Relaxed structures: amorphous Si53Al47 oxynitride with 44% N

A learned potential made each cell by melting and quenching, and DFT then relaxed it at 0 K.

A cell of the glass, with its volume free (Al19N25O33Si21), relaxed in r2SCAN+rVV10:
98
Lattice="10.4207 0 0 0 10.4207 0 0 0 10.4207" pbc="T T T"
O 7.016 1.639 0.045
Si 6.762 0.074 0.272
Si 9.265 6.618 0.307
O 9.8 8.12 0.273
O 5.105 10.327 0.437
Al 7.824 3.066 0.538
O 1.977 3.986 0.462
Si 1.479 5.617 0.564
Al 4.662 3.709 0.721
O 7.631 6.412 0.793
Al 4.025 7.087 0.882
N 6.416 4.244 1.146
N 10.302 5.634 1.193
N 2.818 10.207 1.293
O 10.345 0.024 1.379
Al 10.033 1.782 1.508
O 2.53 6.446 1.474
O 7.464 10.127 1.702
O 1.342 1.822 1.982
Si 2.23 3.273 1.951
Si 4.363 9.95 1.98
Si 1.441 0.112 2.13
Si 7.045 5.451 2.168
N 4.655 8.287 2.244
N 8.872 2.907 2.278
N 3.834 3.223 2.279
Al 9.874 4.697 2.713
N 1.222 4.097 2.967
O 5.896 6.216 3.009
N 5.05 0.588 3.1
O 8.292 5.325 3.137
Al 6.761 10.354 3.271
Al 4.847 2.387 3.509
Si 5.507 7.684 3.572
Si 8.038 2.601 3.733
O 6.473 3.02 3.724
O 1.467 10.164 3.707
O 7.935 0.957 4.144
N 6.608 8.806 4.307
Si 1.588 4.692 4.426
O 0.094 5.39 4.648
O 9.529 7.992 4.779
O 4.639 7.564 5.049
N 3.009 5.372 5.102
N 8.732 3.133 5.198
N 1.911 7.888 5.231
Si 2.026 9.591 5.168
O 4.203 2.852 5.291
Al 0.308 7.028 5.447
Al 8.143 8.705 5.371
O 3.573 9.963 5.492
O 1.552 3.513 5.674
Si 3.229 6.951 5.741
Al 5.209 9.315 5.698
O 6.257 5.101 5.846
O 6.064 0.408 5.959
Al 7.738 1.222 6.025
Si 7.379 3.898 6.109
Si 3.198 3.957 6.076
Al 10.091 4.112 6.235
O 8.824 10.162 6.352
N 1.21 0.002 6.504
Al 5.169 1.837 6.507
O 7.526 7.897 6.793
N 6.768 2.565 6.91
N 8.465 5.005 6.926
O 0.57 5.959 6.894
Al 7.1 6.205 6.926
Si 10.2 9.872 7.341
O 3.652 1.597 7.402
N 3.504 7.022 7.472
O 5.297 8.91 7.534
Si 2.323 0.566 7.717
N 3.383 4.279 7.72
O 0.047 8.269 7.744
N 10.038 3.308 7.967
Si 0.43 6.725 8.335
Al 6.794 8.358 8.396
Si 3.932 8.453 8.382
Si 8.987 4.558 8.479
O 6.569 6.56 8.596
Al 3.112 2.83 8.742
Si 3.348 5.736 8.666
N 3.021 9.82 8.69
N 9.926 0.307 8.762
N 1.711 1.707 8.896
Si 0.015 1.958 8.924
N 9.468 6.089 9.104
N 1.758 6.188 9.34
O 7.752 4.173 9.489
N 7.498 9.461 9.598
O 4.393 7.954 9.835
Al 6.425 5.424 9.963
Al 3.495 0.502 10.147
O 4.119 2.292 10.067
N 4.474 5.358 10.066
Al 9.288 9.667 10.178
O 9.702 2.405 10.356

A cell of the glass, with its volume free (Al19N27O32Si22), relaxed in r2SCAN+rVV10:
100
Lattice="10.4552 0 0 0 10.4552 0 0 0 10.4552" pbc="T T T"
O 8.851 8.229 0.003
O 2.266 2.002 0.066
O 4.987 1.78 0.233
Si 10.277 4.8 0.225
O 10.375 6.435 0.278
Si 6.487 0.977 0.37
N 7.55 2.53 0.402
Al 0.919 0.855 0.466
N 2.876 6.437 0.72
O 9.979 1.75 0.94
Si 3.854 5.137 0.979
O 8.382 5.355 1.017
O 0.246 9.741 1.014
Al 6.92 4.35 1.09
Si 8.819 7.002 1.179
N 5.478 5.503 1.375
Al 3.5 1.967 1.491
Si 8.566 1.658 1.664
N 0.502 4.23 1.724
N 7.291 0.485 1.776
Si 5.791 7.092 1.825
N 7.279 7.729 1.762
O 2.371 0.75 2.148
N 3.358 3.807 2.093
Al 2.871 7.389 2.24
N 4.594 8.023 2.49
Al 0.056 8.882 2.517
N 9.71 7.26 2.639
Al 7.498 9.362 2.699
Si 1.915 4.562 2.796
O 1.859 8.737 2.788
O 6.61 3.682 2.898
O 4.705 1.912 3.076
Si 10.112 3.717 3.116
N 8.961 2.399 3.153
Al 4.846 3.724 3.286
O 9.163 9.851 3.276
N 2.585 6.015 3.37
Si 2.331 10.194 3.466
N 8.924 4.788 3.728
Si 7.872 3.495 3.978
N 1.033 3.857 4.138
Si 9.286 6.408 4.069
Si 4.883 8.614 4.088
N 6.542 9.053 4.244
N 3.896 10.074 4.185
N 1.1 0.027 4.549
Si 4.685 1.08 4.508
O 4.754 4.829 4.569
Al 9.748 0.026 4.811
Si 3.547 5.939 4.774
O 7.912 6.869 4.866
N 0.115 6.462 5.184
N 4.325 7.432 5.201
O 6.038 0.964 5.354
O 3.81 2.172 5.411
Si 7.487 8.32 5.444
Si 0.898 4.949 5.516
N 7.781 2.986 5.587
O 9.068 8.948 5.744
N 2.51 5.281 5.964
Al 1.352 0.184 6.346
N 9.986 1.104 6.382
Si 9.229 2.708 6.504
Al 10.341 7.729 6.467
Al 6.7 1.938 6.628
N 10.222 4.122 6.697
O 6.646 8.29 6.838
Al 4.975 7.716 6.895
O 1.289 8.837 6.874
Si 3.646 2.065 7.022
O 2.623 0.869 7.284
O 7.815 5.428 7.447
Al 3.363 5.225 7.516
O 5.086 5.947 7.585
O 5.252 1.965 7.697
Si 9.416 5.202 7.826
O 3.864 8.7 7.797
O 10.058 6.682 7.874
N 8.184 2.137 7.971
N 3.309 3.408 7.984
Al 9.379 0.645 8.114
Si 2.353 8.261 8.134
O 2.517 6.564 8.298
Si 6.536 5.728 8.425
O 8.884 9.459 8.426
O 0.256 0.513 9.234
Al 4.939 3.083 9.176
O 6.713 7.116 9.24
Si 7.95 3.25 9.305
N 6.455 4.198 9.299
N 9.299 4.272 9.329
Al 7.51 8.719 9.321
Al 2.312 3.417 9.523
N 1.45 8.438 9.497
O 1.238 4.737 9.708
O 6.607 10.248 9.725
Al 10.29 9.179 9.779
Al 1.583 6.649 9.923
O 3.875 4.184 10.114

A cell of the glass, with its volume free (Al19N25O33Si21), relaxed in r2SCAN+rVV10:
98
Lattice="10.387 0 0 0 10.387 0 0 0 10.387" pbc="T T T"
Si 3.619 8.249 0.032
Al 7.634 9.733 0.169
O 8.285 3.227 0.276
O 7.487 7.984 0.339
Si 3.882 2.623 0.467
Al 10.06 4.108 0.543
N 0.994 5.427 0.525
Al 5.886 7.353 0.678
Al 8.757 1.584 0.885
N 6.084 5.389 0.914
Si 1.27 1.269 1.197
O 10.347 2.277 1.206
O 5.319 2.578 1.221
N 2.666 7.522 1.226
N 10.239 7.921 1.216
N 4.775 8.785 1.166
Si 1.152 6.833 1.424
O 2.488 2.436 1.53
N 8.643 10.232 1.744
Si 10.073 9.255 2.283
N 1.083 0.013 2.374
O 9.729 4.439 2.41
Si 3.829 8.023 2.396
O 7.808 2.139 2.558
Si 5.587 5.261 2.607
Al 6.027 2.772 2.774
N 5.227 6.946 2.838
O 1.19 6.408 2.997
O 6.96 4.463 3.183
Al 7.764 0.378 3.305
Al 3.001 2.886 3.302
N 4.586 4.033 3.337
N 3.534 1.053 3.419
Al 8.493 3.664 3.377
Si 0.485 5.07 3.498
N 6.201 9.767 3.523
O 7.706 7.277 3.633
Si 6.286 8.051 3.707
Si 2.271 10.27 3.654
N 3.157 8.737 3.779
N 1.53 3.819 3.906
N 9.891 8.729 3.947
Si 4.982 0.487 4.152
N 5.997 1.865 4.461
Si 9.077 7.34 4.597
N 9.755 5.667 4.73
O 8.657 0.713 4.803
O 1.421 0.163 5.048
O 8.732 3.255 5.089
Al 5.05 3.432 5.14
O 5.644 7.899 5.202
Al 10.103 10.112 5.216
Al 3.997 8.56 5.396
Si 2.102 4.083 5.518
O 4.279 10.323 5.605
N 3.395 2.957 5.69
O 2.635 5.607 5.652
Al 7.495 1.921 5.755
Si 9.601 4.439 5.985
N 8.505 7.782 6.155
O 6.41 3.572 6.292
N 0.732 3.915 6.533
Al 3.508 1.362 6.582
Al 6.74 7.74 6.634
O 0.734 7.594 6.824
O 6.244 6.11 6.927
O 3.544 7.709 6.862
Al 2.121 6.575 6.985
O 9.812 9.869 7.122
O 8.566 4.785 7.191
N 7.385 0.864 7.292
Si 9.706 8.152 7.299
Si 6.93 4.736 7.354
O 4.762 1.119 7.748
O 2.108 1.372 7.682
O 9.685 1.999 7.697
N 5.834 8.928 7.685
Al 0.856 2.654 7.856
Si 8.891 0.679 8.012
Si 6.04 0.217 8.141
Si 4.415 8.199 8.211
O 2.264 5.768 8.49
O 9.274 7.885 8.796
N 6.448 4.454 8.937
N 3.21 9.098 9.033
Al 2.651 0.436 9.122
O 0.885 3.539 9.396
N 4.683 7.053 9.516
O 6.338 0.13 9.747
O 8.849 0.425 9.653
Si 1.991 4.773 9.718
Al 4.919 5.208 9.686
O 3.776 1.3 10.049
O 1.257 0.602 10.144
N 3.534 4.126 10.122
Si 7.356 4.57 10.331
O 8.732 5.5 10.374
Al 9.084 7.234 10.375

A cell of the glass, with its volume free (Al19N25O33Si21), relaxed in r2SCAN+rVV10:
98
Lattice="10.5595 0 0 0 10.5595 0 0 0 10.5595" pbc="T T T"
O 4.615 4.917 0.01
N 9.532 6.892 0.201
Al 0.937 10.029 0.2
O 2.003 5.294 0.414
N 2.765 10.103 0.37
N 3.046 2.935 0.819
N 0.666 1.233 0.86
Al 8.331 3.276 0.894
Al 2.609 1.207 1.044
Si 2.44 6.711 1.022
N 5.537 9.132 1.088
O 10.143 9.429 1.175
N 6.764 6.424 1.294
Al 3.766 8.776 1.311
Al 5.098 5.58 1.572
O 8.456 1.702 1.749
Al 10.227 7.698 1.726
Al 9.771 0.519 1.867
N 3.833 6.888 2.021
O 8.185 4.393 2.159
N 1.358 7.35 2.204
Si 3.585 3.026 2.416
O 3.614 1.373 2.615
Si 5.744 9.421 2.73
Si 7.319 6.798 2.834
O 8.85 7.588 2.784
N 4.696 4.202 2.864
O 4.092 9.349 3.141
N 6.125 0.353 3.388
Al 7.613 1.357 3.372
N 9.163 0.014 3.544
Al 2.722 7.119 3.513
N 6.601 8.215 3.616
Si 8.091 4.332 3.796
Al 8.304 8.982 3.819
O 2.666 3.263 3.928
Al 4.342 0.405 4.075
O 7.512 2.874 4.179
N 7.127 5.755 4.156
O 9.607 4.557 4.328
Si 4.035 4.312 4.467
O 2.634 0.372 4.779
N 3.462 5.856 4.798
O 0.161 1.701 4.991
Al 1.862 1.997 5.03
Si 9.783 0.401 5.144
O 2.49 8.113 5.071
Al 6.696 7.179 5.36
O 8.534 8.228 5.365
O 4.688 3.375 5.632
O 8.278 0.633 5.777
N 0.144 9.664 5.883
Al 1.999 9.668 5.87
Al 9.952 4.864 5.967
Si 3.433 7.043 5.984
N 5.121 0.677 6.103
O 4.841 7.864 6.176
N 0.072 6.703 6.285
Si 9.892 8.201 6.265
Si 6.9 0.57 6.693
Si 4.27 2.128 6.712
N 2.576 2.184 6.677
N 0.909 4.331 6.932
O 8.588 4.474 6.935
N 7.171 6.804 7.073
Al 4.853 9.499 7.163
N 6.737 9.523 7.209
Si 1.148 5.937 7.343
O 2.628 6.658 7.368
O 2.974 9.484 7.393
Si 7.476 5.293 7.744
Si 1.812 3.179 7.795
N 7.19 1.709 7.896
O 6.08 4.545 7.923
Si 7.485 8.206 7.904
O 9.228 8.376 7.89
O 4.597 2.294 8.286
Al 6.104 3.025 8.653
O 2.726 4.102 8.802
O 1.025 2.193 8.856
O 0.382 6.141 8.881
O 4.777 9.353 9.045
Al 10.261 7.817 9.249
Al 2.917 9.116 9.235
N 8.136 5.503 9.346
O 0.938 9.034 9.302
Si 7.742 1.334 9.405
N 7.147 8.08 9.584
O 9.332 1.225 9.693
Si 9.756 5.311 9.891
O 7.026 0.089 10.102
Si 0.032 2.228 10.119
Si 6.089 9.328 10.111
O 7.146 2.74 10.181
Si 3.153 4.274 10.347
O 2.967 7.672 10.336
N 9.935 3.749 10.5
Si 7.693 6.735 10.476

A cell of the glass, with its volume free (Al18N26O32Si22), relaxed in r2SCAN+rVV10:
98
Lattice="10.3404 0 0 0 10.3404 0 0 0 10.3404" pbc="T T T"
Al 3.504 8.655 0.109
O 8.197 10.243 0.266
Al 1.524 0.177 0.579
O 3.343 0.193 0.607
O 0.852 4.95 0.69
N 6.866 6.658 0.783
O 6.959 3.308 0.92
Si 8.574 6.436 1.138
O 0.86 2.295 1.259
Si 0.694 8.189 1.299
N 9.402 7.87 1.358
N 4.572 8.303 1.493
O 5.442 1.124 1.568
Al 8.41 9.319 1.697
Si 6.442 2.283 2.037
O 3.293 4.79 2.045
Si 1.787 5.41 1.951
Si 5.926 7.458 2.021
N 0.837 9.771 2.124
O 8.751 5.277 2.195
N 1.634 7.078 2.157
Al 4.571 10.025 2.168
O 6.957 8.729 2.521
O 7.809 1.726 2.677
Si 1.107 2.659 2.906
O 2.66 2.282 3.132
Al 3.824 3.591 3.202
N 0.984 4.414 3.258
O 5.541 2.874 3.376
O 5.768 6.642 3.448
O 8.859 9.863 3.444
Al 2.072 8.25 3.538
O 3.267 9.723 3.509
Si 0.145 10.212 3.626
Al 9.571 5.066 3.655
N 10.317 1.63 3.791
O 5.53 10.228 3.902
Si 8.632 2.038 4.052
Al 7.211 9.647 4.216
O 8.61 3.671 4.303
O 9.826 6.669 4.336
O 2.645 6.784 4.462
N 0.9 9.175 4.741
O 3.556 4.347 4.826
Al 1.873 5.162 4.815
Si 4.154 10.243 4.833
Si 5.843 2.184 5.069
Al 6.279 6.708 5.132
N 7.44 1.323 5.217
N 7.303 8.281 5.432
N 4.289 1.502 5.496
Si 8.797 7.127 5.493
N 7.762 5.86 5.83
N 6.028 3.656 5.859
Al 7.806 4.122 5.926
Al 3.39 7.355 5.919
O 0.777 4.712 6.025
N 3.956 9.104 6.041
Si 4.581 4.502 6.182
Si 0.703 8.595 6.329
N 4.793 6.233 6.4
O 1.814 7.373 6.721
O 8.912 3.079 6.777
N 9.524 7.993 6.795
N 1.587 2.03 6.892
Si 3.3 2.035 6.957
Al 0.326 3.441 7.088
Al 8.191 1.457 7.221
O 9.721 0.647 7.348
Al 7.76 8.411 7.284
N 3.73 3.664 7.382
N 1.556 9.562 7.566
Si 3.396 9.598 7.588
Si 0.891 0.782 7.79
O 7.497 9.983 7.9
N 3.713 0.819 8.108
Al 4.882 6.804 8.238
O 6.701 7.214 8.392
Al 1.731 7.826 8.602
N 3.704 8.22 8.621
N 7.425 1.91 8.863
N 0.102 3.694 8.941
O 6.804 4.649 8.926
O 1.087 6.281 8.866
Si 3.886 3.95 9.094
O 4.221 5.536 9.233
Si 7.198 0.3 9.401
O 1.013 1.186 9.477
Si 7.273 6.088 9.527
Si 6.621 3.169 9.632
Si 0.1 5.271 9.565
N 4.982 2.856 9.715
O 5.696 10.177 9.724
Al 4.493 1.105 9.796
N 8.916 5.95 9.847
O 2.581 3.318 9.851
Si 1.059 2.849 10.02
N 1.581 8.704 10.259

A cell of the glass, with its volume free (Al20N26O33Si21), relaxed in r2SCAN+rVV10:
100
Lattice="10.3429 0 0 0 10.3429 0 0 0 10.3429" pbc="T T T"
O 3.342 9.287 0.074
O 4.154 1.846 0.24
N 8.977 5.225 0.624
O 2.325 6.827 0.692
O 6.445 5.426 0.821
Si 7.749 6.438 0.846
O 8.8 2.329 1.015
Si 3.321 8.083 1.143
O 0.446 9.717 1.116
Si 8.033 0.827 1.311
N 6.42 1.061 1.349
N 1.962 2.678 1.286
O 4.13 4.34 1.375
Al 0.416 5.374 1.416
Si 3.634 2.773 1.541
N 4.754 7.33 1.567
Si 5.074 5.645 1.738
Al 8.606 3.862 1.842
O 0.078 6.949 1.992
N 7.718 7.366 2.318
O 2.541 8.728 2.451
Si 10.247 9.942 2.585
N 8.568 10.252 2.643
N 10.304 4.129 2.78
Al 5.502 0.932 2.882
N 4.118 2.043 2.945
Al 1.124 2.667 2.908
Si 9.254 7.409 2.969
Al 5.928 7.587 3.098
O 4.887 9.646 3.161
O 0.586 0.948 3.36
N 5.5 5.756 3.369
N 7.819 4.128 3.474
Si 3.43 9.157 3.699
N 0.102 8.664 3.801
Si 9.294 4.609 4.168
O 2.14 3.218 4.295
Si 6.44 4.753 4.286
O 1.564 5.959 4.333
O 6.53 1.021 4.396
Al 7.664 9.995 4.354
Al 3.857 2.813 4.533
N 9.334 6.472 4.479
O 3.883 7.841 4.541
Si 0.621 7.195 4.731
O 2.507 10.036 4.735
O 5.499 3.517 4.828
Al 0.61 0.003 4.93
N 6.572 8.27 4.88
Al 1.417 4.458 5.322
O 9.13 10.19 5.386
N 9.959 3.886 5.563
O 7.05 5.531 5.585
Al 7.837 7.068 5.609
Al 6.082 2.046 5.829
Si 4.932 8.079 5.783
N 4.097 2.013 6.219
O 1.259 0.964 6.267
N 1.09 7.546 6.345
Al 3.121 0.425 6.395
O 7.416 3.035 6.549
N 4.525 9.545 6.552
Si 9.091 3.096 6.812
N 2.447 4.821 6.751
N 4.337 6.798 6.827
Si 2.55 6.521 6.932
O 6.939 0.383 6.993
N 8.517 8.015 7.142
Al 8.679 10.182 7.108
Al 3.543 3.431 7.381
N 9.411 1.534 7.461
Si 10.256 7.922 7.642
O 5.166 4.138 7.701
Si 5.701 9.903 7.673
Si 0.741 0.881 7.865
Si 5.055 5.791 8.034
Al 7.03 4.072 8.097
O 2.436 0.397 8.165
N 10.319 9.592 8.209
N 8.989 3.933 8.322
N 6.719 5.949 8.28
O 6.247 8.572 8.373
O 2.192 6.997 8.466
Si 7.432 7.464 8.475
O 10.08 6.76 8.718
O 2.721 2.93 8.837
O 5.141 0.519 8.874
Al 8.858 2.216 9.315
O 6.994 2.647 9.268
Al 9.809 5.182 9.296
O 4.032 5.625 9.338
N 0.505 1.671 9.489
Al 3.482 0.421 9.59
Si 2.466 5.96 9.679
Si 1.581 2.97 9.987
N 1.199 4.744 10.039
O 7.924 7.577 10.018
Al 10.198 10.227 9.963
O 8.493 0.351 10.091
Al 5.853 1.639 10.104
